Relaxed structures from a DFT study of Mo at the (10-12)[1-210] symmetric tilt grain boundary in hcp Ru

They can include metastable forms and reference structures, such as a clean host or a free molecule. Learned potentials proposed many of the starting structures, and made any amorphous part.

A periodic cell (MoRu127), relaxed in r2SCAN with the first 24 atoms held:
128
Lattice="5.4082 6.3328 0 -5.4082 6.3328 0 0 0 25.3881" pbc="T T T"
Ru 0 1.257 0
Ru -2.704 3.847 0
Ru 0 3.847 0
Ru 2.704 3.847 0
Ru -2.704 7.59 0
Ru 0 7.59 0
Ru 2.704 7.59 0
Ru 0 10.18 0
Ru -4.056 5.699 1.309
Ru -1.352 5.699 1.309
Ru 1.352 5.699 1.309
Ru 4.056 5.699 1.309
Ru -1.352 2.967 1.952
Ru 1.352 2.968 1.952
Ru -1.352 9.3 1.952
Ru 1.352 9.3 1.952
Ru -1.352 2.967 23.436
Ru 1.352 2.968 23.436
Ru -1.352 9.3 23.436
Ru 1.352 9.3 23.436
Ru -4.056 5.699 24.079
Ru -1.352 5.699 24.079
Ru 1.352 5.699 24.079
Ru 4.056 5.699 24.079
Ru 0.001 0.972 2.919
Ru -2.704 7.305 2.919
Ru 0 7.305 2.919
Ru 2.705 7.304 2.919
Ru -2.704 4.725 3.443
Ru 0 4.724 3.444
Ru 2.705 4.724 3.443
Ru 0.001 11.057 3.444
Ru -1.352 2.732 4.53
Ru 1.352 2.732 4.531
Ru -1.352 9.065 4.531
Ru 1.352 9.065 4.53
Ru -4.055 6.475 5.023
Ru -1.352 6.475 5.023
Ru 1.353 6.475 5.022
Ru 4.057 6.475 5.022
Ru -2.703 4.46 6.076
Ru 0.001 4.462 6.074
Ru 2.705 4.463 6.073
Ru 0.001 10.794 6.074
Ru 0.001 1.863 6.618
Ru -2.703 8.196 6.619
Ru 0.001 8.195 6.618
Ru 2.705 8.196 6.619
Ru -4.054 6.181 7.668
Ru -1.351 6.181 7.668
Ru 1.35 6.185 7.663
Ru 4.061 6.185 7.664
Ru -1.35 3.591 8.163
Ru 1.356 3.592 8.162
Ru -1.352 9.925 8.161
Ru 1.355 9.923 8.163
Ru 0.002 1.597 9.239
Ru -2.702 7.932 9.249
Ru 0.003 7.93 9.239
Ru 2.706 7.927 9.254
Ru 2.706 5.348 9.769
Ru -2.702 5.352 9.774
Ru 0.005 5.353 9.772
Ru -0.001 11.685 9.773
Ru -1.35 3.361 10.745
Ru 1.349 3.356 10.741
Ru -1.346 9.688 10.74
Ru 1.353 9.694 10.745
Ru -4.057 6.952 11.382
Ru -1.345 6.952 11.382
Ru 1.349 6.977 11.366
Ru 4.065 6.977 11.366
Ru 0.01 2.474 12.695
Ru -2.699 5.057 12.691
Ru 0.017 5.056 12.69
Mo 2.71 5.059 12.693
Ru -2.7 8.801 12.695
Ru -0.003 8.807 12.694
Ru 2.708 8.803 12.695
Ru -0.008 11.389 12.689
Ru -4.058 6.949 14.005
Ru -1.345 6.95 14.005
Ru 1.348 6.975 14.02
Ru 4.065 6.975 14.02
Ru -1.349 3.363 14.643
Ru 1.35 3.357 14.647
Ru -1.345 9.689 14.648
Ru 1.354 9.695 14.643
Ru 2.706 5.348 15.62
Ru -2.702 5.353 15.616
Ru 0.005 5.353 15.618
Ru 0 11.686 15.618
Ru 0.001 1.597 16.147
Ru -2.702 7.933 16.136
Ru 0.004 7.931 16.147
Ru 2.706 7.928 16.132
Ru -1.351 3.59 17.225
Ru 1.355 3.592 17.227
Ru -1.353 9.925 17.227
Ru 1.353 9.923 17.225
Ru -4.054 6.183 17.72
Ru -1.351 6.183 17.72
Ru 1.35 6.186 17.725
Ru 4.061 6.186 17.725
Ru 0.002 1.862 18.771
Ru -2.703 8.195 18.77
Ru 0.001 8.195 18.771
Ru 2.706 8.195 18.77
Ru -2.703 4.46 19.311
Ru 0.001 4.462 19.313
Ru 2.705 4.463 19.314
Ru 0.001 10.795 19.313
Ru -4.054 6.473 20.364
Ru -1.352 6.473 20.364
Ru 1.353 6.474 20.365
Ru 4.057 6.474 20.365
Ru -1.351 2.733 20.857
Ru 1.353 2.733 20.857
Ru -1.351 9.065 20.857
Ru 1.353 9.066 20.857
Ru -2.703 4.724 21.946
Ru 0 4.724 21.945
Ru 2.705 4.724 21.946
Ru 0.001 11.057 21.945
Ru 0.001 0.972 22.467
Ru -2.704 7.305 22.468
Ru 0 7.305 22.468
Ru 2.704 7.304 22.467

A periodic cell (MoRu127), relaxed in r2SCAN with the first 24 atoms held:
128
Lattice="5.4082 6.3328 0 -5.4082 6.3328 0 0 0 25.3881" pbc="T T T"
Ru 0 1.257 0
Ru -2.704 3.847 0
Ru 0 3.847 0
Ru 2.704 3.847 0
Ru -2.704 7.59 0
Ru 0 7.59 0
Ru 2.704 7.59 0
Ru 0 10.18 0
Ru -4.056 5.699 1.309
Ru -1.352 5.699 1.309
Ru 1.352 5.699 1.309
Ru 4.056 5.699 1.309
Ru -1.352 2.967 1.952
Ru 1.352 2.968 1.952
Ru -1.352 9.3 1.952
Ru 1.352 9.3 1.952
Ru -1.352 2.967 23.436
Ru 1.352 2.968 23.436
Ru -1.352 9.3 23.436
Ru 1.352 9.3 23.436
Ru -4.056 5.699 24.079
Ru -1.352 5.699 24.079
Ru 1.352 5.699 24.079
Ru 4.056 5.699 24.079
Ru 0 0.972 2.918
Ru -2.704 7.305 2.917
Ru 0.001 7.305 2.918
Ru 2.704 7.302 2.923
Ru -2.704 4.725 3.444
Ru 0.001 4.724 3.442
Ru 2.705 4.726 3.445
Ru 0 11.057 3.442
Ru -1.352 2.732 4.53
Ru 1.347 2.741 4.529
Ru -1.347 9.073 4.529
Ru 1.352 9.065 4.53
Ru -4.055 6.481 5.021
Ru -1.352 6.481 5.021
Ru 1.354 6.475 5.025
Ru 4.056 6.475 5.025
Ru -2.703 4.467 6.075
Ru 0 4.463 6.063
Ru 2.705 4.456 6.08
Ru 0.002 10.795 6.064
Ru 0.004 1.868 6.621
Ru -2.703 8.193 6.618
Ru -0.002 8.201 6.621
Ru 2.705 8.2 6.622
Ru -4.066 6.182 7.663
Ru -1.339 6.183 7.663
Ru 1.354 6.194 7.667
Ru 4.057 6.194 7.667
Ru -1.349 3.595 8.164
Ru 1.346 3.601 8.163
Ru -1.342 9.934 8.164
Ru 1.353 9.927 8.164
Ru -0.009 1.6 9.25
Mo -2.702 7.94 9.263
Ru 0.013 7.933 9.25
Ru 2.706 7.938 9.258
Ru -2.702 5.351 9.774
Ru -0.005 5.361 9.769
Ru 2.707 5.358 9.772
Ru 0.008 11.694 9.768
Ru -1.346 3.358 10.749
Ru 1.349 9.691 10.749
Ru 1.355 3.376 10.755
Ru -1.351 9.709 10.756
Ru -4.066 6.954 11.399
Ru -1.336 6.954 11.4
Ru 1.352 6.952 11.391
Ru 4.062 6.952 11.391
Ru 0.002 2.474 12.697
Ru -2.7 5.07 12.676
Ru 0.002 5.059 12.725
Ru 2.709 5.054 12.702
Ru -2.701 8.801 12.697
Ru 0.006 8.807 12.698
Ru 2.707 8.808 12.697
Ru 0.007 11.392 12.727
Ru -4.051 6.957 14.017
Ru -1.352 6.956 14.017
Ru 1.356 6.957 14.012
Ru 4.057 6.958 14.012
Ru 1.355 3.351 14.649
Ru -1.351 9.684 14.648
Ru -1.35 3.351 14.65
Ru 1.355 9.684 14.651
Ru -2.702 5.347 15.623
Ru 0.002 5.346 15.619
Ru 2.706 5.348 15.619
Ru 0.002 11.679 15.619
Ru 0 1.598 16.142
Ru -2.702 7.928 16.144
Ru 0.003 7.93 16.142
Ru 2.706 7.928 16.143
Ru -1.351 3.589 17.229
Ru 1.353 3.588 17.228
Ru -1.351 9.921 17.227
Ru 1.353 9.921 17.23
Ru -4.055 6.181 17.723
Ru -1.35 6.181 17.723
Ru 1.354 6.181 17.723
Ru 4.058 6.18 17.723
Ru 0.002 1.859 18.773
Ru -2.703 8.192 18.775
Ru 0.001 8.192 18.773
Ru 2.706 8.193 18.775
Ru -2.703 4.46 19.314
Ru 0.001 4.46 19.314
Ru 2.705 4.459 19.313
Ru 0.001 10.793 19.314
Ru -4.055 6.471 20.365
Ru -1.351 6.471 20.365
Ru 1.353 6.471 20.365
Ru 4.057 6.471 20.365
Ru -1.351 2.731 20.859
Ru 1.353 2.731 20.859
Ru -1.351 9.064 20.859
Ru 1.353 9.064 20.858
Ru -2.703 4.722 21.947
Ru 0.001 4.723 21.947
Ru 2.705 4.722 21.947
Ru 0.001 11.055 21.947
Ru 0.001 0.971 22.468
Ru -2.704 7.304 22.468
Ru 0 7.304 22.468
Ru 2.704 7.304 22.468

A periodic cell (MoRu127), relaxed in r2SCAN with the first 24 atoms held:
128
Lattice="5.4082 6.3328 0 -5.4082 6.3328 0 0 0 25.3881" pbc="T T T"
Ru 0 1.257 0
Ru -2.704 3.847 0
Ru 0 3.847 0
Ru 2.704 3.847 0
Ru -2.704 7.59 0
Ru 0 7.59 0
Ru 2.704 7.59 0
Ru 0 10.18 0
Ru -4.056 5.699 1.309
Ru -1.352 5.699 1.309
Ru 1.352 5.699 1.309
Ru 4.056 5.699 1.309
Ru -1.352 2.967 1.952
Ru 1.352 2.968 1.952
Ru -1.352 9.3 1.952
Ru 1.352 9.3 1.952
Ru -1.352 2.967 23.436
Ru 1.352 2.968 23.436
Ru -1.352 9.3 23.436
Ru 1.352 9.3 23.436
Ru -4.056 5.699 24.079
Ru -1.352 5.699 24.079
Ru 1.352 5.699 24.079
Ru 4.056 5.699 24.079
Ru 0.002 0.973 2.916
Ru -2.704 7.304 2.918
Ru -0.001 7.306 2.916
Ru 2.705 7.305 2.92
Ru -2.703 4.721 3.447
Ru 0.001 4.724 3.443
Ru 2.705 4.723 3.443
Ru 0.001 11.057 3.443
Ru -1.353 2.731 4.529
Ru 1.352 2.732 4.529
Ru -1.352 9.065 4.529
Ru 1.353 9.063 4.53
Ru -4.056 6.474 5.022
Ru -1.351 6.475 5.022
Ru 1.355 6.477 5.019
Ru 4.055 6.478 5.019
Ru -2.703 4.464 6.073
Ru 0.001 4.462 6.073
Ru 2.705 4.465 6.078
Ru 0.001 10.795 6.073
Ru 0.001 1.868 6.613
Ru -2.703 8.197 6.619
Ru 0.002 8.2 6.613
Ru 2.705 8.188 6.625
Ru -4.054 6.184 7.667
Ru -1.351 6.183 7.667
Ru 1.347 6.176 7.665
Ru 4.064 6.176 7.666
Ru -1.344 3.594 8.158
Ru 1.354 3.58 8.157
Ru -1.35 9.914 8.157
Ru 1.349 9.926 8.158
Ru -0.002 1.594 9.253
Ru -2.702 7.938 9.254
Ru 0.006 7.927 9.253
Ru 2.706 7.944 9.254
Ru -2.702 5.35 9.779
Ru -0.02 5.356 9.776
Mo 2.706 5.358 9.781
Ru 0.024 11.689 9.776
Ru -1.347 3.349 10.744
Ru 1.351 3.357 10.746
Ru -1.348 9.689 10.746
Ru 1.35 9.683 10.743
Ru -4.056 6.95 11.394
Ru -1.347 6.952 11.394
Ru 1.338 6.961 11.393
Ru 4.076 6.962 11.393
Ru 0.003 2.482 12.706
Ru -2.7 5.069 12.7
Ru 0.003 5.069 12.705
Ru 2.708 5.053 12.699
Ru -2.701 8.806 12.691
Ru 0.006 8.815 12.706
Ru 2.707 8.81 12.696
Ru 0.005 11.401 12.706
Ru -4.055 6.96 14.009
Ru -1.349 6.96 14.009
Ru 1.356 6.958 14.012
Ru 4.057 6.959 14.013
Ru 1.36 3.359 14.648
Ru -1.355 9.691 14.648
Ru -1.352 3.357 14.65
Ru 1.356 9.69 14.651
Ru -2.702 5.353 15.619
Ru 0.002 5.353 15.62
Ru 2.706 5.357 15.627
Ru 0.002 11.685 15.62
Ru 0.001 1.602 16.143
Ru -2.702 7.934 16.14
Ru 0.002 7.935 16.143
Ru 2.706 7.934 16.142
Ru -1.351 3.591 17.228
Ru 1.353 3.592 17.229
Ru -1.351 9.925 17.229
Ru 1.353 9.924 17.229
Ru -4.055 6.184 17.722
Ru -1.35 6.184 17.722
Ru 1.352 6.184 17.723
Ru 4.059 6.184 17.723
Ru 0.002 1.863 18.774
Ru -2.703 8.195 18.773
Ru 0.001 8.196 18.774
Ru 2.706 8.196 18.775
Ru -2.703 4.462 19.314
Ru 0.001 4.463 19.315
Ru 2.705 4.462 19.314
Ru 0.001 10.796 19.315
Ru -4.055 6.474 20.365
Ru -1.351 6.474 20.365
Ru 1.353 6.474 20.365
Ru 4.057 6.474 20.365
Ru -1.351 2.733 20.859
Ru 1.353 2.733 20.858
Ru -1.351 9.066 20.858
Ru 1.353 9.066 20.859
Ru -2.703 4.724 21.947
Ru 0.001 4.724 21.947
Ru 2.705 4.724 21.947
Ru 0 11.057 21.947
Ru 0.001 0.972 22.468
Ru -2.704 7.305 22.468
Ru 0 7.305 22.468
Ru 2.704 7.305 22.468

A periodic cell (MoRu127), relaxed in r2SCAN with the first 24 atoms held:
128
Lattice="5.4082 6.3328 0 -5.4082 6.3328 0 0 0 25.3881" pbc="T T T"
Ru 0 1.257 0
Ru -2.704 3.847 0
Ru 0 3.847 0
Ru 2.704 3.847 0
Ru -2.704 7.59 0
Ru 0 7.59 0
Ru 2.704 7.59 0
Ru 0 10.18 0
Ru -4.056 5.699 1.309
Ru -1.352 5.699 1.309
Ru 1.352 5.699 1.309
Ru 4.056 5.699 1.309
Ru -1.352 2.967 1.952
Ru 1.352 2.968 1.952
Ru -1.352 9.3 1.952
Ru 1.352 9.3 1.952
Ru -1.352 2.967 23.436
Ru 1.352 2.968 23.436
Ru -1.352 9.3 23.436
Ru 1.352 9.3 23.436
Ru -4.056 5.699 24.079
Ru -1.352 5.699 24.079
Ru 1.352 5.699 24.079
Ru 4.056 5.699 24.079
Ru 0.001 0.973 2.918
Ru -2.704 7.306 2.918
Ru 0.001 7.305 2.919
Ru 2.704 7.305 2.918
Ru -2.703 4.726 3.442
Ru 0.001 4.726 3.443
Ru 2.705 4.725 3.442
Ru 0 11.058 3.442
Ru -1.352 2.734 4.529
Ru 1.351 2.735 4.528
Ru -1.352 9.066 4.53
Ru 1.353 9.068 4.528
Ru -4.056 6.477 5.021
Ru -1.351 6.475 5.021
Ru 1.353 6.478 5.022
Ru 4.057 6.475 5.025
Ru -2.701 4.465 6.072
Ru -0.001 4.465 6.072
Ru 2.708 4.465 6.072
Ru -0.001 10.798 6.072
Ru 0.001 1.866 6.615
Ru -2.702 8.202 6.616
Ru 0.001 8.202 6.616
Ru 2.705 8.198 6.615
Ru -4.056 6.186 7.663
Ru -1.351 6.186 7.669
Ru 1.354 6.186 7.663
Ru 4.058 6.186 7.667
Ru -1.35 3.597 8.164
Ru 1.357 3.596 8.153
Ru -1.35 9.92 8.167
Ru 1.352 9.929 8.153
Ru 0.002 1.608 9.248
Ru -2.706 7.939 9.248
Ru 0.006 7.939 9.249
Ru 2.706 7.941 9.248
Ru -2.709 5.35 9.765
Ru 0.009 5.35 9.765
Ru 2.699 5.36 9.765
Ru 0.009 11.694 9.765
Ru 1.353 3.356 10.739
Ru -1.35 9.71 10.748
Ru 1.353 9.688 10.739
Ru -1.351 3.362 10.752
Mo -1.35 6.925 11.386
Ru -4.072 6.961 11.39
Ru 1.373 6.961 11.39
Ru 4.059 6.959 11.383
Ru 0.014 2.477 12.699
Ru -2.717 5.064 12.722
Ru 0.021 5.064 12.722
Ru 2.717 5.072 12.697
Ru -2.715 8.808 12.691
Ru 0.017 8.807 12.692
Ru 2.696 8.81 12.699
Ru -0.004 11.404 12.697
Ru -4.05 6.953 14.006
Ru -1.35 6.964 14.022
Ru 1.351 6.953 14.006
Ru 4.059 6.96 14.007
Ru -1.35 3.355 14.646
Ru -1.35 9.671 14.643
Ru 1.356 3.351 14.662
Ru 1.353 9.684 14.662
Ru -2.702 5.348 15.619
Ru 0.001 5.348 15.619
Ru 2.711 5.346 15.616
Ru -0.003 11.679 15.616
Ru 0.002 1.596 16.142
Ru -2.707 7.935 16.145
Ru 0.007 7.935 16.145
Ru 2.706 7.929 16.141
Ru -1.351 3.588 17.227
Ru 1.353 3.586 17.232
Ru -1.351 9.925 17.23
Ru 1.353 9.919 17.232
Ru -4.056 6.18 17.722
Ru -1.351 6.18 17.724
Ru 1.355 6.18 17.722
Ru 4.058 6.178 17.72
Ru 0 1.859 18.774
Ru -2.703 8.192 18.775
Ru 0.002 8.192 18.775
Ru 2.707 8.192 18.774
Ru -2.702 4.461 19.313
Ru 0 4.461 19.313
Ru 2.705 4.459 19.314
Ru 0.002 10.792 19.314
Ru -4.056 6.471 20.365
Ru -1.351 6.471 20.366
Ru 1.353 6.471 20.365
Ru 4.057 6.472 20.366
Ru -1.351 2.731 20.86
Ru 1.353 2.731 20.859
Ru -1.351 9.064 20.859
Ru 1.353 9.064 20.859
Ru -2.704 4.722 21.947
Ru 0.001 4.723 21.947
Ru 2.705 4.723 21.946
Ru 0.001 11.055 21.946
Ru 0 0.972 22.469
Ru -2.704 7.304 22.468
Ru 0 7.304 22.468
Ru 2.705 7.304 22.469

A periodic cell (MoRu127), relaxed in r2SCAN with the first 24 atoms held:
128
Lattice="5.4082 6.3328 0 -5.4082 6.3328 0 0 0 25.3881" pbc="T T T"
Ru 0 1.257 0
Ru -2.704 3.847 0
Ru 0 3.847 0
Ru 2.704 3.847 0
Ru -2.704 7.59 0
Ru 0 7.59 0
Ru 2.704 7.59 0
Ru 0 10.18 0
Ru -4.056 5.699 1.309
Ru -1.352 5.699 1.309
Ru 1.352 5.699 1.309
Ru 4.056 5.699 1.309
Ru -1.352 2.967 1.952
Ru 1.352 2.968 1.952
Ru -1.352 9.3 1.952
Ru 1.352 9.3 1.952
Ru -1.352 2.967 23.436
Ru 1.352 2.968 23.436
Ru -1.352 9.3 23.436
Ru 1.352 9.3 23.436
Ru -4.056 5.699 24.079
Ru -1.352 5.699 24.079
Ru 1.352 5.699 24.079
Ru 4.056 5.699 24.079
Ru 0.001 0.971 2.92
Ru -2.703 7.305 2.92
Ru 0 7.305 2.92
Ru 2.704 7.303 2.92
Ru -2.703 4.722 3.443
Ru 0 4.722 3.443
Ru 2.704 4.723 3.443
Ru 0.001 11.056 3.443
Ru -1.352 2.728 4.533
Ru 1.351 2.73 4.53
Ru -1.352 9.063 4.528
Ru 1.353 9.063 4.53
Ru -4.056 6.473 5.021
Ru -1.351 6.473 5.025
Ru 1.354 6.473 5.021
Ru 4.057 6.473 5.024
Ru -2.703 4.46 6.074
Ru 0.001 4.459 6.074
Ru 2.699 4.468 6.072
Ru 0.008 10.801 6.072
Ru 0.001 1.86 6.62
Ru -2.702 8.197 6.617
Ru 0 8.197 6.616
Ru 2.705 8.192 6.62
Ru -4.056 6.175 7.656
Ru -1.351 6.183 7.668
Ru 1.354 6.176 7.656
Ru 4.058 6.173 7.674
Ru -1.35 3.591 8.164
Ru 1.358 3.587 8.162
Ru -1.35 9.919 8.161
Ru 1.351 9.919 8.162
Ru 0.001 1.605 9.249
Ru -2.714 7.928 9.25
Ru 0.015 7.928 9.25
Ru 2.708 7.937 9.249
Ru -2.705 5.353 9.771
Ru 0.005 5.353 9.771
Ru 2.694 5.355 9.778
Ru 0.014 11.688 9.778
Ru 1.334 3.346 10.74
Ru 1.373 9.679 10.74
Ru -1.351 3.357 10.752
Mo -1.35 9.704 10.754
Ru -1.349 6.931 11.38
Ru -4.051 6.962 11.386
Ru 1.354 6.962 11.386
Ru 4.059 6.951 11.386
Ru 0.007 2.473 12.703
Ru -2.701 5.06 12.711
Ru 0.007 5.061 12.71
Ru 2.707 5.071 12.704
Ru -2.704 8.807 12.701
Ru 0.006 8.807 12.701
Ru 2.704 8.805 12.703
Ru 0.007 11.404 12.705
Ru -4.056 6.961 14.018
Ru -1.349 6.962 13.996
Ru 1.357 6.961 14.018
Ru 4.059 6.954 14.007
Ru -1.35 3.361 14.648
Ru -1.35 9.693 14.644
Ru 1.351 3.363 14.651
Ru 1.358 9.695 14.651
Ru -2.7 5.354 15.621
Ru 0 5.354 15.621
Ru 2.707 5.357 15.62
Ru 0.001 11.689 15.62
Ru 0.002 1.603 16.143
Ru -2.702 7.935 16.139
Ru 0.002 7.935 16.139
Ru 2.707 7.935 16.143
Ru -1.351 3.593 17.227
Ru 1.354 3.594 17.229
Ru -1.351 9.923 17.226
Ru 1.353 9.927 17.229
Ru -4.055 6.186 17.722
Ru -1.35 6.187 17.723
Ru 1.354 6.186 17.722
Ru 4.058 6.185 17.724
Ru 0.002 1.863 18.773
Ru -2.702 8.197 18.772
Ru 0.001 8.197 18.772
Ru 2.706 8.196 18.773
Ru -2.703 4.464 19.314
Ru 0.001 4.464 19.314
Ru 2.705 4.464 19.314
Ru 0.001 10.796 19.314
Ru -4.055 6.475 20.365
Ru -1.351 6.475 20.365
Ru 1.353 6.475 20.365
Ru 4.057 6.474 20.365
Ru -1.351 2.733 20.858
Ru 1.353 2.734 20.858
Ru -1.351 9.066 20.858
Ru 1.353 9.066 20.858
Ru -2.703 4.724 21.947
Ru 0.001 4.724 21.947
Ru 2.705 4.724 21.946
Ru 0.001 11.057 21.946
Ru 0.001 0.972 22.468
Ru -2.704 7.305 22.468
Ru 0.001 7.305 22.468
Ru 2.704 7.305 22.468

A periodic cell (MoRu127), relaxed in r2SCAN with the first 24 atoms held:
128
Lattice="5.4082 6.3328 0 -5.4082 6.3328 0 0 0 25.3881" pbc="T T T"
Ru 0 1.257 0
Ru -2.704 3.847 0
Ru 0 3.847 0
Ru 2.704 3.847 0
Ru -2.704 7.59 0
Ru 0 7.59 0
Ru 2.704 7.59 0
Ru 0 10.18 0
Ru -4.056 5.699 1.309
Ru -1.352 5.699 1.309
Ru 1.352 5.699 1.309
Ru 4.056 5.699 1.309
Ru -1.352 2.967 1.952
Ru 1.352 2.968 1.952
Ru -1.352 9.3 1.952
Ru 1.352 9.3 1.952
Ru -1.352 2.967 23.436
Ru 1.352 2.968 23.436
Ru -1.352 9.3 23.436
Ru 1.352 9.3 23.436
Ru -4.056 5.699 24.079
Ru -1.352 5.699 24.079
Ru 1.352 5.699 24.079
Ru 4.056 5.699 24.079
Ru 0 0.972 2.919
Ru -2.704 7.305 2.917
Ru 0.001 7.304 2.919
Ru 2.704 7.305 2.918
Ru -2.704 4.724 3.441
Ru 0 4.724 3.442
Ru 2.705 4.724 3.443
Ru 0.001 11.057 3.442
Ru -1.352 2.732 4.53
Ru 1.351 2.732 4.53
Ru -1.352 9.065 4.53
Ru 1.352 9.065 4.53
Ru -4.055 6.476 5.022
Ru -1.352 6.476 5.022
Ru 1.354 6.473 5.023
Ru 4.056 6.473 5.023
Ru -2.703 4.462 6.071
Ru 0 4.463 6.07
Ru 2.705 4.461 6.074
Ru 0.002 10.796 6.07
Ru 0.002 1.862 6.616
Ru -2.703 8.194 6.616
Ru 0.001 8.195 6.616
Ru 2.705 8.195 6.619
Ru -4.053 6.183 7.664
Ru -1.352 6.183 7.664
Ru 1.354 6.182 7.665
Ru 4.057 6.182 7.665
Ru -1.35 3.59 8.156
Ru 1.357 3.594 8.16
Ru -1.353 9.927 8.16
Ru 1.354 9.923 8.156
Ru 0.003 1.599 9.248
Ru 0.002 7.932 9.248
Ru 2.706 7.932 9.246
Ru -2.702 7.941 9.256
Ru 2.706 5.346 9.77
Ru -2.702 5.358 9.772
Ru 0.004 5.356 9.762
Ru -0.001 11.689 9.763
Ru -1.351 3.361 10.732
Ru 1.34 3.354 10.749
Ru -1.337 9.686 10.75
Ru 1.354 9.694 10.732
Ru -4.062 6.95 11.383
Ru -1.341 6.95 11.383
Ru 1.348 6.956 11.378
Ru 4.066 6.957 11.378
Ru -0.048 2.472 12.695
Ru -2.7 5.076 12.692
Ru 0.01 5.053 12.69
Ru 2.709 5.08 12.691
Mo -2.701 8.815 12.695
Ru 0.054 8.805 12.695
Ru 2.707 8.808 12.695
Ru -0.001 11.386 12.691
Ru -4.063 6.948 14.004
Ru -1.341 6.947 14.004
Ru 1.347 6.954 14.008
Ru 4.065 6.954 14.008
Ru 1.341 3.356 14.639
Ru -1.337 9.688 14.638
Ru -1.351 3.364 14.655
Ru 1.355 9.697 14.655
Ru 2.706 5.348 15.621
Ru -2.702 5.36 15.619
Ru 0.005 5.358 15.628
Ru -0.001 11.691 15.628
Ru 0.002 1.601 16.138
Ru -2.702 7.943 16.13
Ru 0.002 7.934 16.138
Ru 2.706 7.933 16.14
Ru -1.351 3.59 17.233
Ru 1.356 3.595 17.228
Ru -1.354 9.927 17.228
Ru 1.353 9.923 17.232
Ru -4.053 6.186 17.724
Ru -1.352 6.186 17.724
Ru 1.354 6.185 17.723
Ru 4.057 6.185 17.724
Ru 0.002 1.863 18.773
Ru -2.703 8.194 18.773
Ru 0.001 8.196 18.773
Ru 2.706 8.196 18.77
Ru -2.703 4.463 19.315
Ru 0 4.464 19.316
Ru 2.705 4.462 19.312
Ru 0.002 10.797 19.316
Ru -4.055 6.475 20.365
Ru -1.351 6.475 20.365
Ru 1.354 6.473 20.365
Ru 4.056 6.473 20.365
Ru -1.351 2.733 20.858
Ru 1.353 2.733 20.858
Ru -1.351 9.066 20.858
Ru 1.353 9.066 20.858
Ru -2.703 4.724 21.948
Ru 0.001 4.724 21.947
Ru 2.705 4.724 21.947
Ru 0.001 11.057 21.947
Ru 0 0.972 22.467
Ru -2.704 7.305 22.468
Ru 0.001 7.305 22.468
Ru 2.704 7.305 22.468

A slab (MoRu127), relaxed in r2SCAN with the first 24 atoms held:
128
Lattice="5.4082 6.3328 0 -5.4082 6.3328 0 0 0 37.48" pbc="T T F"
Ru -1.355 2.979 18.369
Ru 1.349 2.979 18.369
Ru -1.355 9.312 18.369
Ru 1.349 9.312 18.369
Ru -4.059 5.704 19.002
Ru -1.355 5.704 19.002
Ru 1.349 5.704 19.002
Ru 4.053 5.704 19.002
Ru -0.003 1.263 20.306
Ru -2.707 3.853 20.322
Ru -0.003 3.853 20.322
Ru 2.701 3.853 20.322
Ru -2.707 7.596 20.306
Ru -0.003 7.596 20.306
Ru 2.701 7.596 20.306
Ru -0.003 10.186 20.322
Ru -4.059 5.711 21.623
Ru -1.355 5.711 21.623
Ru 1.349 5.712 21.623
Ru 4.053 5.711 21.623
Ru -1.355 2.977 22.276
Ru 1.349 2.977 22.276
Ru -1.355 9.31 22.276
Ru 1.349 9.31 22.276
Ru -4.074 6.779 6.479
Ru -1.359 6.783 6.467
Ru 1.357 6.779 6.479
Ru 4.05 6.775 6.488
Ru -0.014 2.432 7.445
Ru -2.723 8.769 7.421
Ru 0.009 8.769 7.421
Ru 2.708 8.765 7.445
Ru -2.719 5.084 7.888
Ru 0.006 5.085 7.888
Ru 2.708 5.087 7.916
Ru -0.013 11.419 7.917
Ru -4.065 7.074 8.936
Mo -1.357 7.061 8.917
Ru 1.35 7.074 8.936
Ru 4.051 7.076 8.95
Ru -1.357 3.337 9.513
Ru 1.354 3.33 9.507
Ru -1.356 9.689 9.509
Ru 1.341 9.662 9.507
Ru -2.711 5.319 10.541
Ru -0.003 5.319 10.541
Ru 2.692 5.335 10.546
Ru 0.003 11.667 10.547
Ru -0.004 1.604 11.076
Ru -2.714 7.939 11.078
Ru 0.001 7.939 11.077
Ru 2.698 7.936 11.075
Ru -1.357 3.62 12.138
Ru 1.348 3.618 12.141
Ru -1.357 9.941 12.127
Ru 1.347 9.951 12.142
Ru -4.059 6.196 12.642
Ru -1.357 6.201 12.639
Ru 1.346 6.196 12.642
Ru 4.052 6.197 12.642
Ru -0.004 1.873 13.702
Ru -2.707 8.209 13.704
Ru -0.006 8.209 13.704
Ru 2.699 8.206 13.701
Ru -2.708 4.47 14.235
Ru -0.005 4.471 14.235
Ru 2.702 4.469 14.232
Ru -0.006 10.802 14.232
Ru -4.061 6.486 15.286
Ru -1.356 6.483 15.285
Ru 1.349 6.486 15.286
Ru 4.052 6.483 15.283
Ru -1.356 2.741 15.788
Ru 1.348 2.742 15.787
Ru -1.356 9.074 15.785
Ru 1.349 9.074 15.787
Ru -2.707 4.731 16.863
Ru -0.003 4.731 16.863
Ru 2.701 4.731 16.863
Ru -0.003 11.064 16.863
Ru -0.003 0.982 17.398
Ru -2.708 7.314 17.398
Ru -0.003 7.314 17.398
Ru 2.7 7.315 17.398
Ru -0.003 0.98 23.232
Ru -2.707 7.313 23.232
Ru -0.003 7.313 23.232
Ru 2.701 7.313 23.232
Ru -2.707 4.73 23.767
Ru -0.002 4.73 23.767
Ru 2.702 4.73 23.767
Ru -0.002 11.063 23.767
Ru -1.355 2.742 24.861
Ru 1.349 2.742 24.861
Ru -1.355 9.075 24.861
Ru 1.349 9.075 24.861
Ru -4.059 6.49 25.331
Ru -1.355 6.49 25.331
Ru 1.349 6.49 25.331
Ru 4.054 6.49 25.331
Ru -2.707 4.472 26.397
Ru -0.003 4.472 26.397
Ru 2.701 4.472 26.397
Ru -0.003 10.805 26.397
Ru -0.003 1.861 26.944
Ru -2.707 8.193 26.944
Ru -0.003 8.193 26.944
Ru 2.702 8.193 26.944
Ru -4.058 6.204 27.97
Ru -1.354 6.204 27.97
Ru 1.35 6.204 27.97
Ru 4.054 6.204 27.97
Ru -1.355 3.608 28.526
Ru 1.349 3.608 28.526
Ru -1.355 9.941 28.526
Ru 1.349 9.941 28.526
Ru -0.003 1.622 29.578
Ru -2.707 7.954 29.578
Ru -0.003 7.954 29.578
Ru 2.701 7.954 29.578
Ru -2.706 5.313 30.033
Ru -0.002 5.313 30.033
Ru 2.702 5.313 30.033
Ru -0.002 11.645 30.033
Ru -1.355 3.325 30.987
Ru 1.349 3.325 30.987
Ru -1.355 9.658 30.987
Ru 1.349 9.658 30.987
